Relaxed point defects in Sc3Cu5 (P4/mmm)

Each is one defect in a periodic cell, named by the atoms that it adds and removes. Nearby atoms may have rearranged, and its site needn't be the most stable one. Unless it was free, the lattice is the bulk crystal's, which may come from another functional.

One Sc vacancy (Cu45Sc26), relaxed in r2SCAN:
71
Lattice="9.7724 0 0 0 9.7724 0 0 0 11.5988" pbc="T T T"
Sc 6.515 0.004 0.014
Sc 6.515 3.253 0.014
Sc 0.004 6.515 0.014
Sc 3.253 6.515 0.014
Cu 4.874 1.629 1.494
Cu 8.156 1.629 1.494
Cu 1.629 4.874 1.494
Cu 4.876 4.876 1.479
Cu 8.154 4.876 1.479
Cu 1.629 8.156 1.494
Cu 4.876 8.154 1.479
Cu 8.154 8.154 1.479
Cu 1.629 1.629 1.728
Cu 6.515 0.058 2.737
Cu 6.515 3.199 2.737
Cu 3.263 3.263 2.671
Cu 9.767 3.263 2.671
Cu 0.058 6.515 2.737
Cu 3.199 6.515 2.737
Cu 6.515 6.515 2.662
Cu 3.263 9.767 2.671
Cu 9.767 9.767 2.671
Sc 4.792 1.629 4.226
Sc 8.238 1.629 4.226
Sc 1.629 4.792 4.226
Sc 4.896 4.896 4.185
Sc 8.134 4.896 4.185
Sc 4.896 8.134 4.185
Sc 8.134 8.134 4.185
Sc 1.629 8.238 4.226
Cu 6.515 0.019 5.755
Cu 6.515 3.238 5.755
Cu 0.019 6.515 5.755
Cu 3.238 6.515 5.755
Cu 6.515 6.515 5.786
Cu 3.399 3.399 5.88
Cu 9.63 3.399 5.88
Cu 3.399 9.63 5.88
Cu 9.63 9.63 5.88
Sc 1.629 1.629 7.077
Sc 4.906 1.629 7.406
Sc 8.124 1.629 7.406
Sc 1.629 4.906 7.406
Sc 4.904 4.904 7.41
Sc 8.126 4.904 7.41
Sc 1.629 8.124 7.406
Sc 4.904 8.126 7.41
Sc 8.126 8.126 7.41
Cu 0.029 0.029 8.84
Cu 3.228 0.029 8.84
Cu 0.029 3.228 8.84
Cu 3.228 3.228 8.84
Cu 6.515 3.269 8.924
Cu 3.269 6.515 8.924
Cu 6.515 6.515 8.944
Cu 9.76 6.515 8.924
Cu 6.515 9.76 8.924
Cu 1.629 1.629 9.933
Cu 4.886 1.629 10.12
Cu 8.144 1.629 10.12
Cu 1.629 4.886 10.12
Cu 4.856 4.856 10.126
Cu 8.173 4.856 10.126
Cu 1.629 8.144 10.12
Cu 4.856 8.173 10.126
Cu 8.173 8.173 10.126
Sc 0.032 0.032 11.587
Sc 3.225 0.032 11.587
Sc 0.032 3.225 11.587
Sc 3.225 3.225 11.587
Sc 6.515 6.515 11.594

One Cu vacancy (Cu44Sc27), relaxed in r2SCAN:
71
Lattice="9.7724 0 0 0 9.7724 0 0 0 11.5988" pbc="T T T"
Sc 3.259 0 0.003
Sc 6.514 0 0.003
Sc 0 3.259 0.003
Sc 0 6.514 0.003
Sc 0 0 0.197
Cu 4.886 1.644 1.482
Cu 1.693 1.693 1.485
Cu 8.08 1.693 1.485
Cu 1.644 4.886 1.482
Cu 4.886 4.886 1.491
Cu 8.128 4.886 1.482
Cu 1.693 8.08 1.485
Cu 4.886 8.128 1.482
Cu 8.08 8.08 1.485
Cu 3.275 0 2.687
Cu 6.497 0 2.687
Cu 0 3.275 2.687
Cu 3.28 3.28 2.718
Cu 6.493 3.28 2.718
Cu 0 6.497 2.687
Cu 3.28 6.493 2.718
Cu 6.493 6.493 2.718
Sc 1.617 1.617 4.176
Sc 4.886 1.627 4.205
Sc 8.155 1.617 4.176
Sc 1.627 4.886 4.205
Sc 4.886 4.886 4.238
Sc 8.145 4.886 4.205
Sc 4.886 8.145 4.205
Sc 1.617 8.155 4.176
Sc 8.155 8.155 4.176
Cu 3.237 0 5.779
Cu 6.536 0 5.779
Cu 0 3.237 5.779
Cu 3.225 3.225 5.778
Cu 6.548 3.225 5.778
Cu 0 6.536 5.779
Cu 3.225 6.548 5.778
Cu 6.548 6.548 5.778
Cu 0 0 5.887
Sc 1.625 1.625 7.395
Sc 4.886 1.626 7.382
Sc 8.148 1.625 7.395
Sc 1.626 4.886 7.382
Sc 4.886 4.886 7.385
Sc 8.147 4.886 7.382
Sc 1.625 8.148 7.395
Sc 4.886 8.147 7.382
Sc 8.148 8.148 7.395
Cu 0 0 8.945
Cu 3.261 0 8.9
Cu 6.512 0 8.9
Cu 3.247 3.247 8.894
Cu 6.525 3.247 8.894
Cu 0 3.261 8.9
Cu 0 6.512 8.9
Cu 3.247 6.525 8.894
Cu 6.525 6.525 8.894
Cu 1.597 1.597 10.141
Cu 4.886 1.63 10.101
Cu 8.175 1.597 10.141
Cu 1.63 4.886 10.101
Cu 4.886 4.886 10.084
Cu 8.142 4.886 10.101
Cu 4.886 8.142 10.101
Cu 1.597 8.175 10.141
Cu 8.175 8.175 10.141
Sc 3.266 3.266 11.583
Sc 6.507 3.266 11.583
Sc 3.266 6.507 11.583
Sc 6.507 6.507 11.583
